Relaxed surfaces of CoNiBe2 (I4/mmm)

Miller indices refer to the conventional cell with roughly a = 3.6 Å, c = 10.3 Å. A slab's termination, or an adsorbate's site, needn't be the most stable one. Unless it was free, the lattice is the bulk crystal's, which may come from another functional.

A (001) slab (12 Be, 6 Co and 6 Ni atoms), relaxed in r2SCAN with the first 8 atoms held:
24
Lattice="3.6392 0 0 0 3.6392 0 0 0 28.1949" pbc="T T F"
Co 0 0 12.167
Ni 1.82 1.82 12.165
Be 1.82 0 13.453
Be 0 1.82 13.453
Ni 0 0 14.741
Co 1.82 1.82 14.739
Be 1.82 0 16.03
Be 0 1.82 16.03
Ni 0 0 7.083
Co 1.82 1.82 7.086
Be 1.82 0 8.319
Be 0 1.82 8.319
Co 0 0 9.604
Ni 1.82 1.82 9.605
Be 1.82 0 10.888
Be 0 1.82 10.888
Ni 0 0 17.329
Co 1.82 1.82 17.32
Be 1.82 0 18.604
Be 0 1.82 18.604
Co 0 0 19.942
Ni 1.82 1.82 19.921
Be 1.82 0 21.044
Be 0 1.82 21.044

A (001) slab (12 Be, 6 Co and 6 Ni atoms), relaxed in r2SCAN with the first 8 atoms held:
24
Lattice="3.6392 0 0 0 3.6392 0 0 0 28.1974" pbc="T T F"
Be 1.82 0 12.165
Be 0 1.82 12.165
Co 0 0 13.451
Ni 1.82 1.82 13.453
Be 1.82 0 14.742
Be 0 1.82 14.742
Co 0 0 16.033
Ni 1.82 1.82 16.031
Be 1.82 0 7.15
Be 0 1.82 7.15
Co 1.82 1.82 8.247
Ni 0 0 8.275
Be 1.82 0 9.589
Be 0 1.82 9.589
Ni 0 0 10.88
Co 1.82 1.82 10.868
Be 1.82 0 17.309
Be 0 1.82 17.309
Ni 0 0 18.59
Co 1.82 1.82 18.589
Be 1.82 0 19.88
Be 0 1.82 19.88
Ni 0 0 21.122
Co 1.82 1.82 21.106

A (110) slab (16 Be, 8 Co and 8 Ni atoms), relaxed in r2SCAN with the first 16 atoms held:
32
Lattice="5.1465 0 0 -2.5733 5.1546 0 0 0 23.0265" pbc="T T F"
Be 1.287 0 9.583
Be 3.86 0 9.583
Be -1.287 2.577 9.583
Be 1.287 2.577 9.583
Ni 0 1.289 10.87
Co 2.573 1.291 10.87
Co 0 3.864 10.87
Ni 2.573 3.866 10.87
Be 1.287 0 12.157
Be 3.86 0 12.157
Be -1.287 2.577 12.157
Be 1.287 2.577 12.157
Co 0 1.291 13.443
Ni 2.573 1.289 13.443
Ni 0 3.866 13.443
Co 2.573 3.864 13.443
Be -1.287 2.577 7.148
Be 1.287 2.577 7.148
Be 1.221 0 7.156
Be 3.926 0 7.156
Co 0 1.306 8.272
Ni 2.573 1.275 8.256
Co 2.573 3.848 8.272
Ni 0 3.88 8.256
Be 1.261 0 14.722
Be 3.885 0 14.722
Be -1.287 2.577 14.736
Be 1.287 2.577 14.736
Co 2.573 1.245 15.947
Co 0 3.909 15.947
Ni 0 1.316 15.975
Ni 2.573 3.839 15.975

A (114) slab (24 Be, 12 Co and 12 Ni atoms), relaxed in r2SCAN:
48
Lattice="5.1465 0 0 2.5733 7.284 0 0 0 23.1282" pbc="T T F"
Be 1.296 0.917 7.041
Be 3.851 0.917 7.041
Ni 2.573 2.736 7.048
Be 3.866 4.564 7.025
Be 6.427 4.564 7.025
Ni 2.573 6.392 7.036
Co 5.147 2.743 7.062
Co 5.147 6.375 7.058
Co 2.573 0.917 8.837
Ni 5.147 0.928 8.839
Be 1.279 2.743 8.845
Be 3.867 2.743 8.845
Co 2.573 4.562 8.811
Ni 5.147 4.564 8.842
Be 3.854 6.385 8.839
Be 6.439 6.385 8.839
Be 1.287 0.927 10.644
Be 3.859 0.927 10.644
Be 3.849 4.569 10.636
Be 6.444 4.569 10.636
Ni 2.573 2.746 10.656
Co 5.147 2.749 10.669
Co 2.573 6.394 10.659
Ni 5.147 6.387 10.659
Co 2.573 0.924 12.469
Ni 5.147 0.931 12.469
Be 1.298 2.749 12.492
Be 3.849 2.749 12.492
Ni 2.573 4.572 12.473
Co 5.147 4.57 12.46
Be 3.859 6.391 12.485
Be 6.434 6.391 12.485
Be 1.292 0.933 14.289
Be 3.854 0.933 14.289
Co 2.573 2.756 14.317
Ni 5.147 2.755 14.286
Be 3.867 4.575 14.283
Be 6.426 4.575 14.283
Co 2.573 6.401 14.291
Ni 5.147 6.39 14.289
Ni 2.573 0.926 16.092
Co 5.147 0.943 16.07
Be 1.28 2.754 16.103
Be 3.866 2.754 16.103
Ni 2.573 4.582 16.08
Co 5.147 4.575 16.066
Be 3.851 6.401 16.087
Be 6.442 6.401 16.087

A (100) slab (24 Be, 12 Co and 12 Ni atoms), relaxed in r2SCAN:
48
Lattice="3.6392 0 0 0 10.3092 0 0 0 23.1179" pbc="T T F"
Be 1.82 0 7.019
Be 1.82 2.545 7.028
Ni 0 3.851 7.044
Ni 0 6.458 7.044
Be 1.82 7.764 7.028
Co 0 1.274 7.057
Be 1.82 5.155 7.06
Co 0 9.035 7.057
Ni 1.82 1.28 8.844
Be 0 2.554 8.84
Co 1.82 3.852 8.814
Be 0 5.155 8.823
Co 1.82 6.457 8.814
Be 0 7.755 8.84
Ni 1.82 9.03 8.844
Be 0 0 8.856
Be 1.82 2.573 10.637
Ni 0 3.863 10.64
Be 1.82 5.155 10.612
Ni 0 6.446 10.64
Be 1.82 7.736 10.637
Be 1.82 0 10.659
Co 0 1.289 10.672
Co 0 9.021 10.672
Co 1.82 3.866 12.446
Co 1.82 6.443 12.446
Be 0 0 12.506
Ni 1.82 1.291 12.478
Be 0 2.582 12.481
Be 0 5.155 12.459
Be 0 7.728 12.481
Ni 1.82 9.018 12.478
Be 1.82 0 14.295
Co 0 1.303 14.304
Be 1.82 2.6 14.277
Ni 0 3.875 14.274
Be 1.82 5.155 14.262
Ni 0 6.434 14.274
Be 1.82 7.709 14.277
Co 0 9.007 14.304
Be 0 0 16.057
Ni 1.82 1.304 16.074
Be 0 2.609 16.09
Co 1.82 3.88 16.061
Be 0 5.155 16.099
Co 1.82 6.429 16.061
Be 0 7.7 16.09
Ni 1.82 9.005 16.074

A (112) slab (40 Be, 20 Co and 20 Ni atoms), relaxed in r2SCAN:
80
Lattice="5.1465 0 0 0 11.5224 0 0 0 25.5316" pbc="T T F"
Be 1.236 0.468 7.167
Be 3.911 0.468 7.167
Ni 2.573 10.35 7.63
Ni 2.573 4.636 7.708
Co 0 4.731 7.734
Co 0 10.324 7.666
Be 1.258 2.895 8.152
Be 3.889 2.895 8.152
Be 1.296 8.598 8.205
Be 3.85 8.598 8.205
Co 0 1.193 8.715
Ni 2.573 1.196 8.687
Co 0 6.872 8.698
Ni 2.573 6.886 8.705
Be 1.302 10.955 9.32
Be 3.845 10.955 9.32
Be 1.305 5.183 9.394
Be 3.842 5.183 9.394
Ni 0 3.448 9.894
Co 2.573 3.441 9.882
Ni 0 9.21 9.901
Co 2.573 9.202 9.891
Be 1.279 7.475 10.418
Be 3.868 7.475 10.418
Be 1.297 1.722 10.463
Be 3.849 1.722 10.463
Ni 0 0.002 11.038
Co 2.573 -0.001 11.05
Ni 0 5.768 11.057
Co 2.573 5.767 11.074
Be 1.291 4.038 11.621
Be 3.855 4.038 11.621
Be 1.285 9.795 11.616
Be 3.862 9.795 11.616
Co 0 2.309 12.178
Ni 2.573 2.309 12.185
Co 0 8.062 12.182
Ni 2.573 8.063 12.171
Be 1.281 0.582 12.766
Be 3.865 0.582 12.766
Be 1.281 6.343 12.766
Be 3.866 6.343 12.766
Co 0 4.625 13.35
Ni 2.573 10.377 13.346
Ni 2.573 4.623 13.361
Co 0 10.377 13.353
Be 1.285 2.891 13.915
Be 3.862 2.891 13.915
Be 1.291 8.649 13.911
Be 3.855 8.649 13.911
Ni 0 1.161 14.493
Co 2.573 1.165 14.482
Ni 0 6.918 14.474
Co 2.573 6.92 14.457
Be 1.279 5.211 15.113
Be 3.868 5.211 15.113
Be 1.297 10.965 15.069
Be 3.849 10.965 15.069
Ni 0 3.476 15.63
Co 2.573 3.484 15.641
Ni 0 9.238 15.637
Co 2.573 9.245 15.65
Be 1.305 7.504 16.137
Be 3.842 7.504 16.137
Be 1.302 1.731 16.212
Be 3.845 1.731 16.212
Co 0 5.815 16.833
Ni 2.573 5.801 16.826
Co 0 11.493 16.816
Ni 2.573 11.491 16.845
Be 1.296 4.088 17.326
Be 3.85 4.088 17.326
Be 1.258 9.791 17.379
Be 3.889 9.791 17.379
Co 0 7.955 17.797
Ni 2.573 8.05 17.824
Ni 2.573 2.336 17.902
Co 0 2.362 17.865
Be 1.236 0.695 18.364
Be 3.911 0.695 18.364

A (116) slab (32 Be, 16 Co and 16 Ni atoms), relaxed in r2SCAN with the first 24 atoms held:
64
Lattice="5.1465 0 0 0 9.2825 0 0 0 25.0961" pbc="T T F"
Be 1.287 1.792 10.582
Be 3.86 1.792 10.582
Ni 0 3.578 10.94
Co 2.573 3.579 10.941
Be 1.287 5.364 11.297
Be 3.86 5.364 11.297
Ni 0 7.149 11.654
Co 2.573 7.148 11.652
Be 1.287 8.935 12.011
Be 3.86 8.935 12.011
Co 0 1.439 12.37
Ni 2.573 1.438 12.369
Be 1.287 3.223 12.726
Be 3.86 3.223 12.726
Co 0 5.008 13.081
Ni 2.573 5.009 13.083
Be 1.287 6.795 13.44
Be 3.86 6.795 13.44
Ni 0 8.58 13.798
Co 2.573 8.582 13.799
Be 1.287 1.083 14.155
Be 3.86 1.083 14.155
Ni 0 2.869 14.512
Co 2.573 2.868 14.51
Be 1.283 2.621 7.139
Be 3.864 2.621 7.139
Co 0 4.312 7.43
Ni 2.573 4.33 7.406
Be 1.279 6.087 7.762
Be 3.868 6.087 7.762
Ni 0 7.841 8.129
Co 2.573 7.84 8.137
Be 1.286 0.372 8.405
Be 3.861 0.372 8.405
Ni 0 2.12 8.775
Co 2.573 2.103 8.751
Be 1.299 3.924 9.16
Be 3.848 3.924 9.16
Co 0 5.705 9.531
Ni 2.573 5.723 9.529
Be 1.287 7.5 9.882
Be 3.86 7.5 9.882
Co 0 0.016 10.2
Ni 2.573 0.013 10.215
Be 1.285 4.649 14.915
Be 3.862 4.649 14.915
Co 0 6.43 15.247
Ni 2.573 6.429 15.221
Be 1.289 8.217 15.573
Be 3.858 8.217 15.573
Co 0 0.723 15.922
Ni 2.573 0.719 15.923
Be 1.294 2.505 16.254
Be 3.852 2.505 16.254
Ni 0 4.277 16.713
Co 2.573 4.278 16.706
Be 1.296 6.062 16.988
Be 3.851 6.062 16.988
Ni 0 7.882 17.333
Co 2.573 7.884 17.311
Be 1.276 0.404 17.679
Be 3.87 0.404 17.679
Co 0 2.197 17.952
Ni 2.573 2.164 17.984

A (211) slab (56 Be, 28 Co and 28 Ni atoms), relaxed in r2SCAN:
112
Lattice="5.7612 0 0 -1.135 14.7415 0 0 0 25.273" pbc="T T F"
Be 5.259 1.457 7.199
Ni 4.717 5.979 7.379
Ni 1.253 13.302 7.358
Be 1.724 2.531 7.558
Be 4.069 9.877 7.612
Co 3.433 14.194 7.7
Co 1.194 6.959 7.757
Be 3.996 3.704 7.895
Be 0.567 11.089 7.901
Co 1.17 0.487 8.016
Co 3.375 7.815 8.049
Be 0.657 4.801 8.216
Be 2.907 12.047 8.23
Ni 3.464 1.608 8.342
Ni 0.049 8.963 8.378
Be 2.854 5.735 8.608
Be -0.596 13.162 8.61
Ni 2.288 10.018 8.742
Ni 0.001 2.741 8.778
Be 5.202 6.983 9.134
Be 1.775 14.341 9.122
Co 2.292 3.755 9.207
Co 4.615 11.137 9.189
Be 5.195 0.635 9.418
Be 1.734 8.016 9.522
Co 4.624 4.864 9.591
Co 1.165 12.236 9.593
Be 1.728 1.682 9.802
Be 4.047 9.044 9.779
Ni 1.171 5.924 10.046
Ni 3.481 13.28 10.036
Be 4.04 2.775 10.192
Be 0.598 10.147 10.193
Ni 0.008 14.377 10.446
Ni 3.458 6.997 10.451
Be 0.577 3.862 10.629
Be 2.876 11.209 10.577
Co 3.463 0.728 10.86
Co 0.005 8.095 10.882
Be 2.901 4.937 11.037
Be -0.549 12.31 11.031
Co 0.005 1.796 11.224
Co 2.325 9.169 11.252
Be 5.192 6.023 11.441
Be 1.744 13.401 11.433
Ni 2.312 2.869 11.622
Ni 4.619 10.239 11.601
Be 4.047 14.471 11.847
Be 1.738 7.108 11.865
Ni 4.618 3.953 12.013
Ni 1.173 11.326 12.004
Be 1.725 0.813 12.247
Be 4.032 8.174 12.245
Co 1.16 5.033 12.427
Co 3.469 12.398 12.418
Be 4.037 1.889 12.637
Be 0.589 9.259 12.637
Co 0.018 13.485 12.846
Co 3.47 6.121 12.855
Be 0.588 2.965 13.026
Be 2.908 10.345 13.028
Ni 0.005 7.193 13.269
Ni 2.322 14.566 13.26
Be 2.893 4.048 13.426
Be -0.56 11.411 13.408
Ni 0.001 0.908 13.651
Ni 2.32 8.28 13.672
Be 5.196 5.118 13.84
Be 1.747 12.496 13.832
Co 2.308 1.981 14.049
Co 4.614 9.35 14.021
Be 1.727 6.209 14.242
Be 4.038 13.582 14.236
Co 4.611 3.05 14.413
Co 1.173 10.424 14.391
Be 0.601 14.656 14.644
Be 4.064 7.31 14.696
Ni 1.17 4.142 14.827
Ni 3.481 11.521 14.822
Be 4.035 1.002 15.081
Be 0.58 8.372 15.08
Ni 3.458 5.238 15.237
Ni 0.007 12.595 15.227
Be 0.585 2.095 15.471
Be 2.892 9.475 15.494
Co 0.014 6.283 15.68
Co 2.315 13.654 15.682
Be -0.556 10.503 15.751
Be 2.879 3.142 15.855
Co 0.021 0.023 16.066
Co 2.325 7.381 16.084
Be 1.737 11.536 16.139
Be 5.164 4.178 16.151
Ni 2.312 1.036 16.495
Ni 4.651 8.5 16.531
Be 1.775 5.356 16.663
Be 4.086 12.783 16.665
Ni 4.611 2.169 16.931
Ni 1.13 9.555 16.895
Be 4.033 6.471 17.043
Be 0.521 13.718 17.057
Co 3.565 10.704 17.224
Co 1.144 3.291 17.257
Be 4.078 0.073 17.378
Be 0.611 7.43 17.372
Co -0.015 11.559 17.516
Co 3.507 4.325 17.573
Be 0.589 1.246 17.715
Be 2.87 8.641 17.661
Ni -0.075 5.216 17.915
Ni 2.223 12.54 17.894
Be 2.816 2.321 18.074

A (213) slab (56 Be, 28 Co and 28 Ni atoms), relaxed in r2SCAN:
112
Lattice="8.1374 0 0 -1.6275 11.4069 0 0 0 24.316" pbc="T T F"
Be -0.038 11.052 7.196
Co -0.004 1.126 7.304
Co -0.653 6.727 7.399
Be 6.581 2.675 7.506
Be 5.846 8.265 7.469
Ni 4.174 9.838 7.649
Ni 4.936 4.169 7.654
Be 4.092 0.025 7.85
Ni 2.431 1.49 7.938
Be 3.293 5.761 7.884
Ni 1.598 7.216 7.996
Be 0.763 3.021 8.134
Be -0.056 8.773 8.13
Co 7.304 4.582 8.311
Co 6.482 10.233 8.268
Be 6.426 0.397 8.479
Be 5.626 6.113 8.464
Co 4.851 1.905 8.621
Co 4.054 7.614 8.627
Be 3.19 3.411 8.802
Be 2.421 9.093 8.819
Ni 1.585 4.897 8.947
Ni 0.827 10.57 9.033
Be 0.823 0.693 9.225
Be 0.034 6.407 9.343
Ni 7.323 2.204 9.444
Ni 6.524 7.899 9.442
Be 5.72 3.717 9.611
Be 4.893 9.415 9.633
Co 4.067 5.228 9.768
Co 3.245 10.926 9.769
Be 3.256 1.049 9.941
Be 2.443 6.735 9.948
Co 1.621 2.575 10.123
Co 0.823 8.291 10.145
Be -0.001 4.086 10.319
Be -0.825 9.783 10.31
Ni 6.498 5.589 10.516
Ni 5.688 11.295 10.504
Be 5.673 1.403 10.667
Be 4.861 7.104 10.671
Ni 4.054 2.915 10.845
Ni 3.245 8.61 10.871
Be 2.418 4.433 10.994
Be 1.627 10.131 11.074
Co 1.622 0.234 11.235
Co 0.824 5.935 11.286
Be 0.008 1.748 11.439
Be -0.791 7.441 11.451
Co 6.511 3.258 11.615
Co 5.706 8.953 11.612
Be 4.884 4.761 11.787
Be 4.074 10.462 11.791
Ni 4.068 0.573 11.969
Ni 3.248 6.27 11.972
Be 2.441 2.085 12.146
Be 1.628 7.798 12.17
Ni 0.821 3.613 12.344
Ni 0 9.31 12.347
Be 7.322 5.122 12.529
Be 6.504 10.828 12.525
Co 6.5 0.93 12.704
Co 5.695 6.625 12.701
Be 4.86 2.442 12.865
Be 4.061 8.135 12.877
Co 3.244 3.948 13.03
Co 2.446 9.649 13.081
Be 0.814 11.159 13.242
Be 1.651 5.45 13.322
Ni 0.824 1.273 13.445
Ni 0.015 6.968 13.471
Be 7.345 2.779 13.645
Be 6.533 8.48 13.649
Ni 5.708 4.294 13.8
Ni 4.89 9.995 13.812
Be 4.894 0.1 14.006
Be 4.069 5.797 13.998
Co 3.246 1.592 14.171
Co 2.448 7.308 14.193
Be 1.626 3.148 14.368
Be 0.813 8.834 14.375
Co 0.002 4.655 14.549
Co -0.804 10.364 14.547
Be 7.314 0.468 14.683
Be 6.486 6.166 14.705
Ni 5.683 1.984 14.874
Ni 4.883 7.679 14.872
Be 4.034 3.477 14.973
Be 3.246 9.19 15.091
Ni 1.615 10.72 15.283
Ni 2.484 4.986 15.369
Be 1.648 0.79 15.497
Be 0.879 6.472 15.514
Co 0.014 2.269 15.689
Co -0.782 7.978 15.695
Be 5.781 9.486 15.837
Be 6.58 3.77 15.852
Co 4.902 5.301 16.005
Co 4.097 11.057 16.048
Be 4.125 1.11 16.186
Be 3.306 6.862 16.182
Ni 2.471 2.668 16.32
Be 0.775 4.122 16.432
Ni 1.638 8.393 16.378
Be -0.023 9.858 16.466
Ni 8.032 0.045 16.667
Ni 7.27 5.714 16.662
Be 6.36 1.618 16.847
Be 5.625 7.208 16.81
Co 4.722 3.156 16.917
Co 4.073 8.757 17.012
Be 2.479 10.238 17.12

A (110) slab (32 Be, 16 Co and 16 Ni atoms), relaxed in r2SCAN:
64
Lattice="5.1465 0 0 0 10.3092 0 0 0 24.3131" pbc="T T F"
Be 1.289 2.602 7.202
Be 3.858 2.602 7.202
Be 1.232 10.291 7.208
Be 3.914 10.291 7.208
Co 0 1.308 8.29
Ni 2.573 1.28 8.267
Ni 0 3.942 8.288
Co 2.573 3.986 8.28
Co 0 8.927 8.311
Ni 2.573 8.939 8.26
Co 2.573 6.38 8.368
Ni 0 6.468 8.368
Be 1.309 2.639 9.549
Be 3.837 2.639 9.549
Be 1.262 5.177 9.637
Be 3.885 5.177 9.637
Be 1.319 7.702 9.616
Be 3.828 7.702 9.616
Be 1.297 10.254 9.552
Be 3.849 10.254 9.552
Ni 0 1.296 10.832
Co 2.573 1.287 10.841
Co 0 3.868 10.891
Ni 2.573 3.876 10.882
Ni 2.573 6.435 10.909
Co 0 6.457 10.906
Ni 0 9.009 10.873
Co 2.573 9.006 10.889
Be 1.279 0.006 12.13
Be 3.868 0.006 12.13
Be 1.29 2.57 12.133
Be 3.856 2.57 12.133
Be 1.279 5.161 12.183
Be 3.868 5.161 12.183
Be 1.29 7.724 12.18
Be 3.856 7.724 12.18
Co 0 1.302 13.407
Ni 2.573 1.28 13.404
Ni 0 3.854 13.44
Co 2.573 3.852 13.424
Co 0 9.023 13.422
Ni 2.573 9.031 13.431
Co 2.573 6.442 13.472
Ni 0 6.451 13.482
Be 1.262 0.022 14.676
Be 3.885 0.022 14.676
Be 1.319 2.547 14.697
Be 3.828 2.547 14.697
Be 1.297 5.099 14.761
Be 3.849 5.099 14.761
Be 1.309 7.794 14.764
Be 3.837 7.794 14.764
Co 2.573 1.226 15.945
Ni 0 1.313 15.945
Co 0 3.772 16.002
Ni 2.573 6.435 16.046
Co 0 6.463 16.024
Ni 0 9.097 16.025
Co 2.573 9.14 16.033
Ni 2.573 3.785 16.053
Be 1.232 5.137 17.105
Be 3.914 5.137 17.105
Be 1.289 7.757 17.111
Be 3.858 7.757 17.111
